Relaxed structures: P6/mmm NdGa2(0001) on F-43m GaSb(111)A

4 cells of NdGa2(0001) on 4 of GaSb(111)A, with [2-1-10] along [10-1]; the film is strained by +2.1% and +2.1% in the plane and −2.3% along its normal. The learned potential PET-MAD placed the film on the substrate, for up to three pairs of terminations. DFT then relaxed up to 6 Å on each side of the interface, with the rest of the substrate held and the rest of the film rigid, and the same atoms of each slab alone.

The interface (52 Ga, 12 Nd and 28 Sb atoms), relaxed in r2SCAN+rVV10:
92
Lattice="8.6404 0 0 -4.3202 7.4828 0 0 0 50.4" pbc="T T F"
Ga 6.496 1.234 7.455
Sb -2.151 6.231 8.571
Sb -0.083 2.436 8.838
Sb 4.427 2.434 8.832
Sb 2.173 6.338 8.838
Ga 2.172 3.735 9.412
Ga -2.151 3.876 9.759
Ga -4.188 7.411 9.76
Ga -0.111 7.408 9.757
Sb 2.162 3.74 12.226
Sb -2.159 3.747 12.399
Sb -4.312 7.479 12.398
Sb -0.005 7.479 12.397
Ga 2.16 1.247 13.233
Ga 6.48 1.247 13.233
Ga 0 4.989 13.233
Ga 4.32 4.989 13.233
Sb 2.16 1.247 15.878
Sb 6.48 1.247 15.878
Sb 0 4.989 15.878
Sb 4.32 4.989 15.878
Ga 0 2.494 16.76
Ga 4.32 2.494 16.76
Ga -2.16 6.236 16.76
Ga 2.16 6.236 16.76
Sb 0 2.494 19.406
Sb 4.32 2.494 19.406
Sb -2.16 6.236 19.406
Sb 2.16 6.236 19.406
Ga 0 0 20.288
Ga 4.32 0 20.288
Ga -2.16 3.741 20.288
Ga 2.16 3.741 20.288
Sb 0 0 22.933
Sb 4.32 0 22.933
Sb -2.16 3.741 22.933
Sb 2.16 3.741 22.933
Ga 2.16 1.247 23.815
Ga 6.48 1.247 23.815
Ga 0 4.989 23.815
Ga 4.32 4.989 23.815
Sb 2.129 1.243 26.465
Sb 6.49 1.24 26.462
Sb -0.018 4.999 26.503
Sb 4.309 5.017 26.465
Ga 4.309 2.5 27.235
Ga -0.014 2.506 27.382
Ga -2.176 6.245 27.4
Ga 2.142 6.241 27.382
Sb 4.301 2.504 29.907
Sb -0.03 2.276 30.031
Sb 2.333 6.368 30.031
Sb -2.422 6.385 30.052
Ga -2.11 3.802 30.745
Ga -0.029 7.406 30.745
Ga 2.07 3.792 30.752
Nd 6.477 1.247 32.389
Nd 2.149 1.263 32.396
Nd -0.018 4.997 32.445
Nd 4.3 4.988 32.396
Ga 4.299 2.504 34.348
Ga 8.632 0.003 34.465
Ga -0.018 2.507 34.463
Ga -2.175 6.242 34.474
Ga 2.138 6.242 34.462
Ga 4.31 0.01 34.653
Ga 2.157 3.741 34.677
Ga 6.465 3.742 34.654
Nd 2.145 1.245 36.63
Nd 6.487 1.242 36.632
Nd 4.313 5 36.63
Nd -0.008 4.991 36.65
Ga 4.316 0 38.689
Ga 8.636 0 38.689
Ga -0.005 2.494 38.689
Ga 4.316 2.494 38.689
Ga 2.156 3.741 38.689
Ga 6.476 3.741 38.689
Ga -2.165 6.236 38.689
Ga 2.156 6.236 38.689
Nd 2.162 1.246 40.883
Nd 6.482 1.246 40.883
Nd 0.002 4.987 40.883
Nd 4.322 4.987 40.883
Ga -0.003 2.486 42.724
Ga 4.318 2.486 42.724
Ga 2.157 3.732 42.724
Ga 6.478 3.732 42.724
Ga -2.163 6.227 42.724
Ga 2.157 6.227 42.724
Ga -0.003 7.474 42.724
Ga 4.317 7.474 42.724

The strained slab of P6/mmm NdGa2(0001) alone (24 Ga and 12 Nd atoms), relaxed in r2SCAN+rVV10:
36
Lattice="8.6404 0 0 -4.3202 7.4828 0 0 0 24" pbc="T T F"
Nd 2.144 1.257 7.117
Nd 6.454 1.251 7.117
Nd -0.016 5.007 7.117
Nd 4.293 5.002 7.117
Ga 4.301 0.011 8.969
Ga 8.622 0.011 8.964
Ga -0.024 2.507 8.961
Ga 4.297 2.508 8.966
Ga 2.14 3.751 8.965
Ga 6.462 3.752 8.959
Ga -2.184 6.248 8.965
Ga 2.137 6.249 8.97
Nd 2.139 1.258 11.129
Nd 6.46 1.259 11.129
Nd -0.021 4.999 11.129
Nd 4.3 5 11.129
Ga 4.299 0.011 13.139
Ga 8.619 0.011 13.139
Ga -0.022 2.506 13.139
Ga 4.299 2.506 13.139
Ga 2.139 3.753 13.139
Ga 6.459 3.753 13.139
Ga -2.182 6.247 13.139
Ga 2.138 6.247 13.139
Nd 2.144 1.258 15.332
Nd 6.465 1.258 15.332
Nd -0.016 4.999 15.332
Nd 4.305 4.999 15.332
Ga 4.3 0.002 17.174
Ga 8.62 0.002 17.174
Ga -0.02 2.497 17.174
Ga 4.301 2.497 17.174
Ga 2.14 3.744 17.174
Ga 6.46 3.744 17.174
Ga -2.18 6.238 17.174
Ga 2.14 6.238 17.174

The interface (52 Ga, 12 Nd and 28 Sb atoms), relaxed in r2SCAN+rVV10:
92
Lattice="8.6404 0 0 -4.3202 7.4828 0 0 0 50.4" pbc="T T F"
Sb 4.328 2.41 7.477
Sb -2.087 6.268 7.482
Sb 2.109 6.266 7.487
Ga 2.681 4.026 8.705
Ga 5.975 4.029 8.705
Ga 4.331 6.895 8.707
Ga 0.008 7.478 8.679
Sb 0.008 0.006 11.299
Sb -2.148 3.733 11.3
Sb 2.162 3.735 11.3
Sb 0.007 7.478 11.326
Ga 2.177 1.242 12.194
Ga 6.477 1.24 12.193
Ga 0.006 4.994 12.193
Ga 4.328 4.988 12.209
Sb 2.16 1.247 14.851
Sb 6.48 1.247 14.851
Sb 0 4.989 14.851
Sb 4.32 4.989 14.851
Ga 0 2.494 15.733
Ga 4.32 2.494 15.733
Ga -2.16 6.236 15.733
Ga 2.16 6.236 15.733
Sb 0 2.494 18.379
Sb 4.32 2.494 18.379
Sb -2.16 6.236 18.379
Sb 2.16 6.236 18.379
Ga 0 0 19.26
Ga 4.32 0 19.26
Ga -2.16 3.741 19.26
Ga 2.16 3.741 19.26
Sb 0 0 21.906
Sb 4.32 0 21.906
Sb -2.16 3.741 21.906
Sb 2.16 3.741 21.906
Ga 2.16 1.247 22.788
Ga 6.48 1.247 22.788
Ga 0 4.989 22.788
Ga 4.32 4.989 22.788
Sb 2.16 1.247 25.433
Sb 6.48 1.247 25.433
Sb 0 4.989 25.433
Sb 4.32 4.989 25.433
Ga -0.002 2.496 26.282
Ga 4.329 2.487 26.29
Ga -2.171 6.233 26.337
Ga 2.158 6.25 26.294
Sb 4.398 2.367 28.928
Sb -0.087 2.454 28.928
Sb 2.081 6.309 28.933
Sb -2.339 6.169 29.012
Ga 2.167 3.704 29.462
Ga -0.186 7.363 30.084
Ga 8.532 0.048 30.207
Ga 6.481 3.683 30.19
Sb 2.862 4.16 32.044
Nd 4.744 2.052 32.284
Nd 0.014 2.522 32.325
Nd -2.285 6.17 32.318
Nd 1.944 6.84 32.296
Ga 2.183 1.221 34.409
Ga -2.15 3.773 34.448
Ga 0.029 0.008 34.503
Ga -0.018 5.045 34.451
Ga 4.328 0.019 34.634
Ga 6.565 1.301 34.675
Ga 2.135 3.732 34.696
Ga 4.343 5.005 34.708
Nd 0.03 2.513 36.639
Nd 4.354 2.501 36.661
Nd -2.111 6.272 36.67
Nd 2.183 6.261 36.659
Ga 0.034 0.023 38.722
Ga 4.354 0.023 38.722
Ga 2.194 1.27 38.722
Ga 6.514 1.27 38.722
Ga -2.126 3.765 38.722
Ga 2.194 3.765 38.722
Ga 0.034 5.012 38.722
Ga 4.354 5.012 38.722
Nd 0.04 2.516 40.916
Nd 4.36 2.516 40.916
Nd -2.12 6.258 40.916
Nd 2.2 6.258 40.916
Ga 0.036 0.014 42.757
Ga 4.356 0.014 42.757
Ga 2.196 1.261 42.757
Ga 6.516 1.261 42.757
Ga -2.124 3.756 42.757
Ga 2.196 3.756 42.757
Ga 0.036 5.003 42.757
Ga 4.356 5.003 42.757

The interface (52 Ga, 12 Nd and 28 Sb atoms), relaxed in r2SCAN+rVV10:
92
Lattice="8.6404 0 0 -4.3202 7.4828 0 0 0 50.4" pbc="T T F"
Sb 4.328 2.41 7.203
Sb -2.087 6.268 7.208
Sb 2.109 6.266 7.214
Ga 2.681 4.026 8.431
Ga 5.975 4.029 8.431
Ga 4.331 6.895 8.433
Ga 0.008 7.478 8.405
Sb 0.008 0.006 11.025
Sb -2.148 3.733 11.026
Sb 2.162 3.735 11.027
Sb 0.007 7.478 11.053
Ga 2.177 1.242 11.92
Ga 6.477 1.24 11.92
Ga 0.006 4.994 11.92
Ga 4.328 4.988 11.935
Sb 2.16 1.247 14.578
Sb 6.48 1.247 14.578
Sb 0 4.989 14.578
Sb 4.32 4.989 14.578
Ga 0 2.494 15.459
Ga 4.32 2.494 15.459
Ga -2.16 6.236 15.459
Ga 2.16 6.236 15.459
Sb 0 2.494 18.105
Sb 4.32 2.494 18.105
Sb -2.16 6.236 18.105
Sb 2.16 6.236 18.105
Ga 0 0 18.987
Ga 4.32 0 18.987
Ga -2.16 3.741 18.987
Ga 2.16 3.741 18.987
Sb 0 0 21.632
Sb 4.32 0 21.632
Sb -2.16 3.741 21.632
Sb 2.16 3.741 21.632
Ga 2.16 1.247 22.514
Ga 6.48 1.247 22.514
Ga 0 4.989 22.514
Ga 4.32 4.989 22.514
Sb 2.16 1.247 25.16
Sb 6.48 1.247 25.16
Sb 0 4.989 25.16
Sb 4.32 4.989 25.16
Ga 4.324 2.485 26.017
Ga 2.151 6.246 26.019
Ga -0.001 2.495 26.066
Ga -2.164 6.235 26.075
Sb 4.382 2.379 28.656
Sb -0.046 2.473 28.741
Sb -2.229 6.207 28.731
Sb 2.074 6.358 28.659
Ga 2.178 3.76 29.22
Ga 6.467 3.725 29.748
Ga 8.605 0.01 29.76
Ga -0.125 7.43 29.787
Sb 3.886 4.759 31.226
Ga 6.3 3.651 32.333
Ga -0.203 7.383 32.273
Ga 4.126 7.419 32.336
Ga 1.899 3.618 32.674
Ga -0.249 2.386 32.825
Ga -2.338 6.171 32.834
Ga 4.121 2.361 32.886
Ga 1.925 6.17 32.898
Nd 6.289 1.168 34.535
Nd 1.948 1.131 34.558
Nd -0.238 4.93 34.552
Nd 4.148 4.934 34.584
Ga -0.207 2.416 36.668
Ga 4.113 2.416 36.668
Ga 1.953 3.663 36.668
Ga 6.274 3.663 36.668
Ga -2.367 6.157 36.668
Ga 1.953 6.157 36.668
Ga -0.207 7.404 36.668
Ga 4.113 7.404 36.668
Nd 1.961 1.167 38.823
Nd 6.281 1.167 38.823
Nd -0.199 4.909 38.823
Nd 4.121 4.909 38.823
Ga -0.204 2.411 41.136
Ga 4.116 2.411 41.136
Ga 1.956 3.657 41.111
Ga 6.277 3.657 41.111
Ga -2.364 6.153 41.136
Ga 1.956 6.153 41.136
Ga -0.204 7.399 41.111
Ga 4.117 7.399 41.111
Nd 1.954 1.169 43.017
Nd 6.274 1.169 43.017
Nd -0.206 4.91 43.017
Nd 4.114 4.91 43.017

The strained slab of P6/mmm NdGa2(0001) alone (24 Ga and 12 Nd atoms), relaxed in r2SCAN+rVV10:
36
Lattice="8.6404 0 0 -4.3202 7.4828 0 0 0 24" pbc="T T F"
Ga -0.238 2.391 6.934
Ga 4.082 2.391 6.934
Ga 1.934 3.631 6.935
Ga 6.254 3.631 6.935
Ga -2.398 6.132 6.934
Ga 1.922 6.132 6.934
Ga -0.227 7.373 6.935
Ga 4.093 7.373 6.935
Nd 1.928 1.14 8.694
Nd 6.248 1.14 8.694
Nd -0.232 4.882 8.694
Nd 4.088 4.882 8.694
Ga -0.234 2.389 10.841
Ga 4.087 2.389 10.841
Ga 1.927 3.636 10.841
Ga 6.247 3.636 10.841
Ga -2.394 6.13 10.841
Ga 1.927 6.13 10.841
Ga -0.234 7.377 10.841
Ga 4.087 7.377 10.841
Nd 1.934 1.14 12.996
Nd 6.254 1.14 12.996
Nd -0.226 4.882 12.996
Nd 4.094 4.882 12.996
Ga -0.231 2.384 15.309
Ga 4.089 2.384 15.309
Ga 1.93 3.63 15.284
Ga 6.25 3.63 15.284
Ga -2.391 6.125 15.309
Ga 1.929 6.125 15.309
Ga -0.231 7.372 15.284
Ga 4.09 7.372 15.284
Nd 1.927 1.141 17.189
Nd 6.247 1.141 17.189
Nd -0.233 4.883 17.189
Nd 4.087 4.883 17.189
